Relaxed crystal structures

Sc5Si2Te2 (Cmcm), relaxed in r2SCAN:
{"group": "Cmcm", "cell": {"a": 3.833, "b": 15.069, "c": 14.031}, "sites": [["Sc", "4c", 0, 0.2695, 0.25], ["Sc", "8f", 0, 0.8832, 0.1017], ["Sc", "8f", 0, 0.643, 0.1234], ["Si", "8f", 0, 0.2541, 0.0541], ["Te", "4b", 0, 0.5, 0], ["Te", "4c", 0, 0.0485, 0.25]]}

PdTe5 (P2/m), relaxed in r2SCAN:
{"group": "P2/m", "cell": {"a": 5.215, "b": 4.143, "c": 8.21, "beta": 90.21}, "sites": [["Pd", "1a", 0, 0, 0], ["Te", "1f", 0, 0.5, 0.5], ["Te", "2m", 0.2631, 0, 0.2853], ["Te", "2n", 0.3003, 0.5, 0.8831]]}

PdTe5 (P-3m1), relaxed in r2SCAN:
{"group": "P-3m1", "cell": {"a": 4.181, "c": 11.362}, "sites": [["Pd", "1a", 0, 0, 0], ["Te", "2d", "1/3", "2/3", 0.1156], ["Te", "2d", "1/3", "2/3", 0.667], ["Te", "1b", 0, 0, 0.5]]}

Ta3Te2 (I4/mmm), relaxed in r2SCAN:
{"group": "I4/mmm", "cell": {"a": 3.488, "c": 18.996}, "sites": [["Ta", "2a", 0, 0, 0], ["Ta", "4e", 0, 0, 0.4217], ["Te", "4e", 0, 0, 0.1584]]}
